Relaxed structures: Au(001) on TiO2(101) (rutile structure)

The metal film is strained to fit the substrate, and the learned potential PET-MAD placed it. DFT then relaxed the substrate's upper half and the film's two nearest planes, with the rest of the film rigid.

The strained film alone (24 Au atoms), relaxed in r2SCAN+rVV10:
24
Lattice="-5.4516 0 0 0 -9.1667 0 0 0 28.4566" pbc="T T F"
Au -4.131 -7.318 16.528
Au -1.406 -7.331 16.532
Au -1.407 -4.357 16.519
Au -4.134 -4.349 16.524
Au -4.141 -1.342 16.512
Au -1.415 -1.273 16.507
Au -2.78 -8.91 18.538
Au -0.05 -8.912 18.534
Au -2.766 -5.847 18.574
Au -0.04 -5.848 18.574
Au -2.776 -2.796 18.558
Au -0.054 -2.801 18.565
Au -4.135 -7.379 20.617
Au -1.409 -7.379 20.617
Au -4.135 -4.324 20.617
Au -1.409 -4.324 20.617
Au -4.135 -1.268 20.617
Au -1.409 -1.268 20.617
Au -2.772 -8.907 22.667
Au -0.046 -8.907 22.667
Au -2.772 -5.851 22.667
Au -0.046 -5.851 22.667
Au -2.772 -2.796 22.667
Au -0.046 -2.796 22.667

The substrate's slab alone (32 O and 16 Ti atoms), relaxed in r2SCAN+rVV10:
48
Lattice="-5.4516 0 0 0 -9.1667 0 0 0 28.4566" pbc="T T F"
O -4.374 -5.907 5.5
O -1.648 -5.552 5.5
O -4.374 -1.323 5.5
O -1.648 -0.968 5.5
Ti -0.374 -6.633 6.308
Ti -3.099 -4.825 6.308
Ti -0.374 -2.05 6.308
Ti -3.099 -0.242 6.308
O -4.751 -8.261 6.947
O -2.025 -7.781 6.947
O -4.751 -3.677 6.947
O -2.025 -3.198 6.947
O -0.508 -5.957 7.987
O -3.234 -5.501 7.987
O -0.508 -1.374 7.987
O -3.234 -0.917 7.987
Ti -4.836 -9.01 8.648
Ti -2.11 -7.032 8.649
Ti -4.836 -4.426 8.648
Ti -2.11 -2.449 8.649
O -0.896 -8.27 9.462
O -3.622 -7.772 9.462
O -0.896 -3.686 9.462
O -3.622 -3.189 9.462
O -2.087 -5.986 10.417
O -4.813 -5.472 10.417
O -2.087 -1.403 10.417
O -4.813 -0.889 10.417
Ti -3.609 -6.717 11.237
Ti -0.883 -4.74 11.237
Ti -3.609 -2.134 11.237
Ti -0.883 -0.157 11.237
O -2.482 -8.25 11.9
O -5.208 -7.791 11.9
O -2.482 -3.667 11.9
O -5.208 -3.208 11.9
O -3.692 -5.969 12.939
O -0.966 -5.489 12.939
O -3.692 -1.385 12.939
O -0.966 -0.906 12.939
Ti -2.616 -8.925 13.58
Ti -5.341 -7.117 13.58
Ti -2.616 -4.341 13.58
Ti -5.341 -2.533 13.58
O -4.068 -8.198 14.387
O -1.342 -7.843 14.387
O -4.068 -3.615 14.387
O -1.342 -3.26 14.387

The strained film alone (24 Au atoms), relaxed in r2SCAN+rVV10:
24
Lattice="-5.4516 0 0 0 -9.1667 0 0 0 28.4566" pbc="T T F"
Au -4.079 -7.47 16.677
Au -1.353 -7.47 16.677
Au -4.079 -4.414 16.677
Au -1.353 -4.414 16.677
Au -4.079 -1.358 16.677
Au -1.353 -1.358 16.677
Au -5.441 -8.996 18.711
Au -2.715 -8.996 18.711
Au -5.441 -5.94 18.711
Au -2.715 -5.94 18.711
Au -5.441 -2.884 18.711
Au -2.715 -2.884 18.711
Au -4.073 -7.463 20.765
Au -1.348 -7.463 20.765
Au -4.073 -4.408 20.765
Au -1.348 -4.408 20.765
Au -4.073 -1.352 20.765
Au -1.348 -1.352 20.765
Au -5.436 -8.991 22.816
Au -2.711 -8.991 22.816
Au -5.436 -5.935 22.816
Au -2.711 -5.935 22.816
Au -5.436 -2.88 22.816
Au -2.711 -2.88 22.816
